Relaxed surfaces of TeGaFe4 (P-62m)

Miller indices refer to the conventional cell with roughly a = 9.1 Å, c = 4.2 Å. A slab's termination, or an adsorbate's site, needn't be the most stable one. Unless it was free, the lattice is the bulk crystal's, which may come from another functional.

A (10-10) slab (48 Fe, 12 Ga and 12 Te atoms, net moment 125.3 μB), relaxed in r2SCAN:
72
Lattice="4.1648 0 0 0 18.3513 0 0 0 30.1527" pbc="T T F"
Te 0 6.205 7.161
Ga 2.082 12.965 7.17
Fe 2.082 5.464 8.562
Fe 0 13.052 8.615
Fe 0 4.11 8.708
Fe 2.082 14.34 9.116
Te 0 1.415 9.216
Te 0 10.413 9.215
Fe 2.082 3.097 9.675
Fe 2.082 12.072 9.814
Ga 2.082 7.559 9.936
Ga 2.082 16.668 9.92
Fe 0 6.159 10.002
Fe 0 15.253 10.062
Fe 2.082 5.128 10.933
Fe 2.082 0.68 10.964
Fe 0 3.623 11.027
Fe 2.082 9.799 11
Fe 0 13.06 11.011
Fe 0 17.552 11.115
Fe 0 8.392 11.332
Fe 2.082 14.453 11.436
Fe 0 10.698 12.115
Ga 2.082 2.929 12.242
Fe 0 1.349 12.275
Ga 2.082 12.125 12.315
Fe 2.082 7.566 12.496
Fe 2.082 17.163 12.501
Te 0 5.795 12.779
Te 0 15.206 12.916
Fe 2.082 9.82 13.385
Fe 2.082 0.951 13.66
Fe 0 8.448 13.788
Fe 0 17.807 13.8
Te 0 2.054 15.076
Ga 2.082 7.809 15.076
Te 0 10.902 15.076
Ga 2.082 17.162 15.076
Fe 0 8.448 16.365
Fe 0 17.807 16.353
Fe 2.082 0.951 16.493
Fe 2.082 9.82 16.767
Te 0 15.206 17.236
Te 0 5.795 17.374
Fe 2.082 7.566 17.656
Fe 2.082 17.163 17.651
Ga 2.082 12.125 17.838
Fe 0 1.349 17.878
Ga 2.082 2.929 17.911
Fe 0 10.698 18.037
Fe 2.082 14.453 18.717
Fe 0 8.392 18.82
Fe 0 17.552 19.038
Fe 0 3.623 19.126
Fe 0 13.06 19.142
Fe 2.082 0.68 19.189
Fe 2.082 5.128 19.219
Fe 2.082 9.799 19.153
Fe 0 15.253 20.09
Fe 0 6.159 20.15
Ga 2.082 7.559 20.217
Ga 2.082 16.668 20.233
Fe 2.082 12.072 20.339
Fe 2.082 3.097 20.478
Te 0 1.415 20.937
Te 0 10.413 20.937
Fe 2.082 14.34 21.037
Fe 0 4.11 21.444
Fe 0 13.052 21.538
Fe 2.082 5.464 21.591
Te 0 6.205 22.992
Ga 2.082 12.965 22.983

A (0001) slab (36 Fe, 9 Ga and 9 Te atoms, net moment 94.5 μB), relaxed in r2SCAN with the first 18 atoms held:
54
Lattice="9.1756 0 0 -4.5878 7.9463 0 0 0 24.6721" pbc="T T F"
Ga 5.886 0 11.295
Fe 3.757 1.498 11.295
Fe 6 2.505 11.295
Ga 1.645 2.849 11.295
Fe 4.006 3.944 11.295
Fe -0.581 4.003 11.295
Ga -2.943 5.098 11.295
Fe 1.412 5.441 11.295
Fe -0.831 6.449 11.295
Te 2.655 0 13.377
Fe 5.201 1.316 13.377
Te -1.327 2.299 13.377
Fe 3.127 2.784 13.377
Fe 5.436 3.846 13.377
Fe 0.848 4.1 13.377
Fe -1.461 5.162 13.377
Te 3.261 5.647 13.377
Fe 0.613 6.63 13.377
Ga 5.64 0 6.805
Ga 1.768 3.062 6.805
Ga -2.82 4.885 6.805
Fe 3.685 1.489 7.242
Fe 6.043 2.447 7.242
Fe -0.553 3.936 7.242
Fe 4.035 4.01 7.242
Fe 1.456 5.499 7.242
Fe -0.903 6.457 7.242
Te 2.524 0 9.12
Te -1.262 2.186 9.12
Te 3.326 5.761 9.12
Fe 5.152 1.31 9.223
Fe 3.147 2.83 9.223
Fe 5.465 3.806 9.223
Fe 0.877 4.14 9.223
Fe -1.441 5.117 9.223
Fe 0.564 6.636 9.223
Ga 6.037 0 15.416
Ga 1.569 2.718 15.416
Ga -3.018 5.228 15.416
Fe 3.814 1.399 15.46
Fe 6.057 2.604 15.46
Fe 3.892 3.943 15.46
Fe -0.695 4.003 15.46
Fe 1.469 5.343 15.46
Fe -0.773 6.547 15.46
Fe 5.36 1.39 17.386
Fe 3.111 2.61 17.386
Fe 5.292 3.947 17.386
Fe 0.705 3.999 17.386
Fe -1.476 5.336 17.386
Fe 0.772 6.557 17.386
Te 3.209 0 18.094
Te -1.605 2.779 18.094
Te 2.983 5.167 18.094

A (21-31) slab (60 Fe, 15 Ga and 15 Te atoms, net moment 159.4 μB), relaxed in r2SCAN with the first 36 atoms held:
90
Lattice="10.0766 0 0 -0.7348 12.3708 0 0 0 26.9798" pbc="T T F"
Fe 2.493 0.004 11.115
Ga 4.08 2.009 11.162
Fe 6.23 0.558 11.375
Te 3.956 10.617 11.66
Ga 7.523 11.482 11.668
Fe 6.29 3.034 11.937
Fe 7.725 5.114 12.002
Fe 8.392 1.621 12.138
Fe 9.446 9.945 12.142
Fe 9.767 3.757 12.179
Te 7.581 7.879 12.365
Fe 0.391 0.054 12.542
Fe 2.053 1.973 12.638
Te 2.234 4.757 12.748
Fe -0.177 6.227 12.698
Ga 1.308 8.308 12.725
Fe 1.545 10.824 13.116
Fe 3.868 0.417 13.211
Fe 4.215 2.911 13.551
Ga 5.801 4.916 13.598
Fe 7.952 3.464 13.811
Te 6.412 1.153 14.096
Ga -0.098 2.018 14.104
Fe 8.012 5.941 14.374
Fe 9.446 8.021 14.438
Fe 1.826 0.481 14.579
Fe 0.037 4.528 14.574
Fe 1.412 6.663 14.615
Te 9.303 10.785 14.801
Fe 2.113 2.96 14.978
Fe 3.774 4.88 15.074
Fe 1.545 9.134 15.134
Te 3.956 7.664 15.184
Ga 3.03 11.215 15.161
Fe 4.001 1.36 15.553
Fe 5.589 3.324 15.647
Te 8.347 10.986 7.479
Fe 3.946 11.498 7.489
Fe 5.925 10.034 7.703
Fe 6.8 0.263 7.92
Ga 7.916 2.551 7.85
Fe 8.119 8.282 8.117
Fe 8.14 5.068 8.378
Fe -0.172 6.822 8.399
Fe 0.22 9.476 8.692
Ga 1.764 11.469 8.716
Te 2.236 7.698 8.931
Fe 3.795 9.755 9.031
Ga 5.843 8.321 9.394
Fe 4.56 0.128 9.589
Fe 6.18 2.026 9.617
Fe 8.293 0.662 9.678
Te 5.883 4.833 9.841
Fe 5.831 11.073 9.771
Fe 7.671 6.826 9.947
Fe 7.965 9.676 10.029
Fe -0.359 11.384 10.168
Te 0.525 1.829 10.272
Fe 8.219 3.35 10.281
Ga -0.312 5.364 10.302
Fe -0.221 7.968 10.582
Fe 1.525 9.818 10.737
Ga 7.467 7.903 15.892
Fe 5.9 5.864 16.073
Fe 9.645 6.392 16.286
Te 8.146 4.094 16.608
Ga 1.58 4.924 16.561
Fe -0.349 8.855 16.752
Fe 1.048 11.019 16.769
Fe 3.533 3.481 17.004
Fe 1.745 7.412 16.991
Fe 3.283 9.59 17.044
Te 1.844 1.323 17.315
Fe 3.756 5.881 17.408
Fe 5.45 8.009 17.384
Fe 3.413 12.016 17.49
Ga 5.386 1.73 17.713
Fe 5.791 4.199 17.863
Fe 7.442 6.417 17.924
Te 5.789 10.798 17.974
Fe 7.584 8.87 18.212
Fe 1.431 9.258 18.514
Ga 9.319 10.553 18.697
Te -0.393 7.301 19.023
Fe 1.523 11.624 18.978
Ga 3.33 7.758 19.058
Fe 5.353 6.251 19.157
Fe 3.579 10.249 19.355
Fe 5.582 8.66 19.644
Te 3.899 4.166 19.653

A (10-10) slab (24 Fe, 6 Ga and 6 Te atoms, net moment 62.4 μB), relaxed in r2SCAN with the first 11 atoms held:
36
Lattice="4.1648 0 0 0 9.1756 0 0 0 28.8366" pbc="T T F"
Te 0 5.915 11.461
Fe 2.082 0.831 12.263
Fe 0 8.563 12.444
Te 0 1.933 13.76
Ga 2.082 7.877 13.76
Fe 0 8.563 15.076
Fe 2.082 0.831 15.258
Te 0 5.915 16.059
Fe 2.082 7.763 16.265
Fe 0 1.461 16.545
Ga 2.082 2.943 16.609
Fe 0 3.845 7.28
Fe 2.082 5.105 7.682
Te 0 1.212 7.908
Fe 2.082 2.849 8.429
Ga 2.082 7.432 8.573
Fe 0 6.011 8.689
Fe 0 3.751 9.605
Fe 2.082 0.568 9.734
Fe 0 8.307 9.852
Fe 2.082 5.198 9.989
Fe 0 1.389 10.85
Ga 2.082 2.906 10.914
Fe 2.082 7.79 11.197
Fe 2.082 5.176 17.605
Fe 0 8.332 17.585
Fe 2.082 0.621 17.703
Fe 0 3.796 17.976
Ga 2.082 7.486 18.843
Fe 0 6.082 18.873
Fe 2.082 2.913 19.149
Te 0 1.176 19.51
Fe 2.082 5.196 19.964
Fe 0 3.731 20.397
Te 0 6.056 21.551
Ga 2.082 3.244 21.755

A (11-21) slab (48 Fe, 12 Ga and 12 Te atoms, net moment 128.5 μB), relaxed in r2SCAN with the first 28 atoms held:
72
Lattice="10.0766 0 0 -2.4562 9.7727 0 0 0 26.1812" pbc="T T F"
Te 0.513 0.658 11.014
Fe 8.178 2.094 11.332
Fe 0.037 8.442 11.332
Te 5.86 3.777 11.422
Te 2.234 6.604 11.422
Ga 5.801 7.44 11.645
Fe 7.725 5.833 11.721
Fe 3.774 8.913 11.721
Ga 4.08 0.599 11.878
Ga -0.413 4.103 11.878
Fe 8.012 8.134 12.726
Fe 5.936 9.753 12.726
Fe 6.29 1.399 12.884
Fe -0.177 6.442 12.884
Fe 2.053 0.197 13.297
Fe -0.31 2.039 13.297
Fe 7.725 3.397 13.465
Fe 1.412 8.32 13.465
Te 2.234 2.865 14.098
Fe 4.215 0.877 14.416
Fe -0.177 4.301 14.416
Te 7.581 5.984 14.506
Te 3.956 8.811 14.506
Ga 7.523 9.647 14.729
Fe 7.952 1.348 14.805
Fe -0.631 8.04 14.805
Ga 5.801 2.807 14.961
Ga 1.308 6.31 14.961
Fe 5.98 5.452 7.302
Fe 3.83 7.128 7.302
Fe 7.94 4.057 7.546
Fe 1.999 8.689 7.546
Te 6.308 8.09 7.597
Te 4.376 1.471 8.004
Te 0.36 4.602 8.004
Fe 8.351 6.349 8.317
Fe 4.122 9.646 8.317
Fe 5.814 3.505 8.71
Ga 3.942 5.055 8.707
Fe 1.982 6.493 8.71
Ga 7.94 1.933 8.782
Ga -0.06 8.172 8.782
Fe 6.307 5.877 9.613
Fe 4.162 7.549 9.613
Fe 8.227 4.202 9.864
Fe 2.07 9.003 9.864
Fe 7.94 7.801 10.22
Fe 5.63 9.602 10.22
Fe 5.993 1.187 10.345
Fe -0.31 6.101 10.345
Fe 2.099 0.58 15.768
Fe 0.051 2.178 15.768
Fe 8.02 3.605 15.933
Fe 1.541 8.657 15.933
Fe 3.754 2.587 16.358
Fe 1.594 4.271 16.358
Fe 5.743 0.739 16.472
Fe -0.683 5.75 16.472
Fe 5.887 3.168 17.421
Fe 1.638 6.482 17.421
Te 4.035 5.174 17.531
Fe 3.608 0.618 17.695
Te 8.13 1.457 17.714
Fe -0.28 3.65 17.695
Te -0.569 8.24 17.714
Ga 1.606 2.059 17.879
Ga 7.574 4.744 18.233
Ga 2.755 8.502 18.233
Fe 5.713 1.12 18.789
Fe 3.828 2.817 18.79
Fe 1.799 4.399 18.79
Fe -0.306 5.814 18.789

A (20-21) slab (48 Fe, 12 Ga and 12 Te atoms, net moment 127.9 μB), relaxed in r2SCAN with the first 30 atoms held:
72
Lattice="9.1756 0 0 4.5878 11.5121 0 0 0 27.3245" pbc="T T F"
Fe 0.848 0.183 11.308
Fe 6 2.791 11.591
Fe 3.757 8.568 11.57
Ga 1.645 2.554 11.84
Fe 12.303 10.963 12.076
Fe 5.201 5.119 12.168
Te 7.848 10.627 12.428
Fe 4.006 1.798 12.632
Fe 8.594 1.757 12.675
Ga 5.886 7.534 12.654
Te 7.848 4.44 12.88
Fe 5.201 9.949 13.139
Fe 3.127 4.105 13.231
Ga 6.232 1.002 13.467
Fe 1.412 0.764 13.716
Fe 3.757 6.5 13.737
Fe 5.436 3.372 13.999
Te 11.83 9.041 14.091
Fe 10.023 3.197 14.183
Fe 8.345 0.069 14.445
Fe 6 5.805 14.466
Ga 10.82 5.568 14.715
Fe 7.715 2.464 14.951
Fe 5.201 8.132 15.043
Te 3.261 2.129 15.303
Fe 4.006 4.812 15.507
Fe 8.594 4.771 15.55
Ga 5.886 10.547 15.529
Te 7.848 7.454 15.754
Fe 0.613 1.45 16.014
Te 12.3 9.535 7.222
Fe 3.981 0.307 8.366
Fe 5.382 8.899 8.504
Fe 10.842 11.052 8.854
Ga 6.237 11.148 8.963
Te 7.571 7.594 9.086
Fe 12.323 8.008 9.339
Fe 5.266 2.096 9.412
Ga 5.59 4.607 9.649
Fe 8.459 9.985 9.81
Fe 13.106 10.319 9.807
Te 7.846 1.475 9.952
Fe 5.306 6.953 10.288
Fe 3.096 1.019 10.411
Ga 10.743 9.415 10.702
Fe 6.09 9.261 10.809
Fe 3.746 3.369 10.886
Fe 5.39 0.314 11.041
Te 2.824 5.959 11.049
Fe 3.19 7.074 16.175
Ga 6.234 3.99 16.346
Fe 12.86 9.621 16.478
Fe 1.577 3.763 16.607
Fe 5.458 6.367 16.865
Te 7.32 0.615 17.056
Fe 9.96 6.18 17.104
Fe 8.445 3.185 17.254
Fe 5.952 8.803 17.32
Ga 10.806 8.682 17.453
Fe 7.654 5.448 17.838
Fe 5.201 11.186 17.8
Fe 8.594 7.895 18.301
Te 3.321 5.207 18.35
Fe 4.033 7.837 18.42
Ga 1.217 1.929 18.535
Fe 10.007 4.427 18.791
Fe 12.475 10.052 18.777
Fe 10.753 7.06 19.222
Ga 6.349 7.154 19.27
Fe 5.552 9.492 19.563
Te 7.822 3.573 19.939
Fe 8.513 6.056 19.908

A (10-11) slab (36 Fe, 9 Ga and 9 Te atoms, net moment 95.7 μB), relaxed in r2SCAN with the first 23 atoms held:
54
Lattice="9.1756 0 0 4.5878 8.9716 0 0 0 25.8649" pbc="T T F"
Fe 3.757 1.574 10.819
Te 7.848 5.903 10.901
Fe 6 0.682 11.286
Ga 1.645 0.377 11.446
Fe 5.201 5.032 11.357
Te 2.655 3.867 11.968
Fe 13.182 8.327 11.982
Fe 8.594 8.379 11.954
Ga 10.82 7.357 12.49
Fe 5.201 2.701 12.579
Fe 6 7.052 12.65
Te 7.848 1.831 13.035
Fe 3.757 6.16 13.117
Fe 3.127 1.401 13.261
Fe 5.436 0.46 13.753
Ga 5.886 4.834 13.812
Fe 0.848 0.235 13.872
Fe 12.303 8.266 14.364
Fe 3.757 3.507 14.508
Te 7.848 7.836 14.59
Fe 6 2.615 14.975
Fe 5.201 6.966 15.046
Ga 1.645 2.311 15.135
Fe 8.252 8.439 7.209
Ga 6.285 6.993 7.485
Fe 10.537 7.607 7.818
Te 2.857 1.804 8.105
Fe 4.056 6.243 8.399
Fe 8.568 6.373 8.401
Ga 10.866 5.312 8.555
Fe 5.154 0.697 8.988
Fe 6.089 5.188 9.117
Te 12.451 8.79 9.163
Fe 3.61 4.009 9.377
Fe 7.712 8.391 9.578
Ga 5.844 2.924 10.038
Fe 10.038 7.444 10.133
Fe 5.438 7.269 10.224
Fe 12.319 6.273 10.65
Fe 8.476 1.449 15.612
Fe 3.955 1.296 15.66
Te 11.988 5.838 15.831
Ga 6.191 0.231 16.214
Fe 5.276 4.635 16.221
Fe 1.621 0.066 16.359
Fe 13.089 8.314 16.71
Fe 3.156 3.363 16.802
Te 7.612 3.711 17.236
Fe 9.844 2.088 17.433
Fe 5.324 2.308 17.364
Ga 5.68 6.691 17.546
Fe 7.659 1.174 17.999
Te 3.035 1.416 18.574
Fe 5.381 8.899 18.578

A (30-31) slab (60 Fe, 15 Ga and 15 Te atoms, net moment 159.4 μB), relaxed in r2SCAN with the first 36 atoms held:
90
Lattice="9.1756 0 0 4.5878 14.8074 0 0 0 26.6794" pbc="T T F"
Te 7.848 5.795 11.6
Fe 12.933 13.104 11.749
Fe 7.715 0.744 11.781
Fe 8.594 3.123 11.92
Fe 4.006 3.155 11.87
Te 11.83 10.543 11.895
Fe 3.127 5.534 12.01
Fe 3.757 7.982 12.042
Te 3.261 0.484 12.191
Ga 6.232 2.536 12.844
Fe 5.436 4.965 12.905
Fe 6 7.442 12.891
Fe 5.201 9.837 13.006
Ga 5.886 12.3 13.013
Fe 5.201 14.764 13.02
Fe 1.412 2.351 13.134
Fe 10.023 4.828 13.12
Ga 10.82 7.257 13.181
Te 7.848 9.309 13.835
Fe 8.345 1.811 13.984
Fe 7.715 4.259 14.016
Fe 4.006 6.669 14.106
Te 11.83 14.057 14.13
Fe 8.594 6.638 14.155
Fe 3.127 9.049 14.245
Fe 3.757 11.496 14.277
Te 3.261 3.998 14.426
Ga 6.232 6.05 15.079
Fe 5.436 8.479 15.141
Fe 6 10.956 15.126
Ga 1.299 1.007 15.248
Fe 5.201 13.351 15.241
Fe 9.789 3.471 15.255
Fe 10.588 5.866 15.369
Fe 10.023 8.342 15.355
Ga 10.82 10.771 15.417
Te 12.229 13.161 7.202
Te 3.191 3.52 7.339
Fe 7.896 13.569 7.683
Fe 3.902 1.096 7.83
Fe 6.082 0.232 8.503
Ga 5.836 5.349 8.536
Ga 1.63 0.308 8.644
Fe 5.468 10.223 8.602
Fe 5.376 12.728 8.597
Fe 10.032 12.723 8.599
Fe 5.361 2.921 8.666
Fe 4.998 7.696 8.773
Te 7.838 2.251 9.284
Te 7.744 11.518 9.309
Te 2.601 7.021 9.641
Fe 12.437 11.972 9.58
Fe 13.105 14.406 9.61
Fe 3.054 2.053 9.823
Fe 8.529 14.324 9.79
Fe 3.736 4.431 9.853
Fe 3.675 9.433 9.856
Fe 5.38 1.436 10.597
Fe 6.095 3.947 10.717
Ga 10.804 13.779 10.716
Fe 5.154 6.331 10.795
Ga 5.944 8.795 10.752
Fe 5.262 11.244 10.804
Fe 6.018 13.599 10.84
Fe 0.802 1.257 10.885
Ga 1.615 3.747 10.941
Te 8.011 13.005 15.574
Fe 8.548 10.312 16.105
Fe 8.344 5.4 16.157
Fe 7.702 7.847 16.198
Fe 8.211 0.393 16.311
Fe 3.933 10.103 16.379
Fe 12.254 12.572 16.404
Te 7.34 2.864 16.46
Te 3.267 7.388 16.765
Fe 6.374 14.409 17.136
Ga 6.257 9.578 17.322
Fe 5.221 11.966 17.304
Fe 9.752 7.004 17.353
Fe 0.592 1.837 17.461
Fe 10.893 9.41 17.478
Fe 10.018 11.759 17.597
Ga 10.083 4.382 17.658
Fe 7.592 11.609 17.817
Ga 10.973 14.265 17.821
Fe 8.597 9.223 18.121
Fe 8.61 13.754 18.133
Fe 13.51 14.058 18.208
Te 12.272 11.242 18.866
Ga 6.48 13.239 19.268

A (11-20) slab (36 Fe, 9 Ga and 9 Te atoms, net moment 94.3 μB), relaxed in r2SCAN with the first 18 atoms held:
54
Lattice="4.1648 0 0 0 15.8927 0 0 0 27.0135" pbc="T T F"
Te 0 7.946 11.718
Fe 0 5.162 12.19
Fe 0 10.731 12.19
Te 0 2.299 12.324
Te 0 13.594 12.324
Fe 2.082 6.449 12.82
Fe 2.082 9.444 12.82
Fe 2.082 4.003 13.07
Fe 2.082 11.89 13.07
Fe 0 6.63 14.264
Fe 0 9.262 14.264
Fe 0 4.1 14.499
Fe 0 11.792 14.499
Ga 2.082 7.946 14.95
Fe 2.082 5.441 15.063
Fe 2.082 10.451 15.063
Ga 2.082 2.849 15.296
Ga 2.082 13.044 15.296
Te 0 0 7.07
Te 0 5.211 7.352
Te 0 10.682 7.352
Fe 0 2.666 7.82
Fe 0 13.227 7.82
Fe 2.082 1.394 8.31
Fe 2.082 14.499 8.31
Fe 2.082 3.988 8.436
Fe 2.082 11.905 8.436
Fe 0 1.258 9.771
Fe 0 14.635 9.771
Fe 0 3.925 9.876
Fe 0 11.968 9.876
Fe 2.082 2.548 10.413
Fe 2.082 13.345 10.413
Ga 2.082 0 10.485
Ga 2.082 5.127 10.681
Ga 2.082 10.766 10.681
Te 0 0 16.035
Fe 0 2.754 16.84
Fe 0 13.138 16.84
Te 0 5.784 16.966
Te 0 10.108 16.966
Fe 2.082 1.285 17.183
Fe 2.082 14.608 17.183
Fe 2.082 4.124 17.458
Fe 2.082 11.769 17.458
Fe 0 1.246 18.736
Fe 0 14.646 18.736
Fe 0 3.879 18.947
Fe 0 12.014 18.947
Fe 2.082 2.492 19.184
Fe 2.082 13.401 19.184
Ga 2.082 0 19.532
Ga 2.082 4.692 20.125
Ga 2.082 11.2 20.125
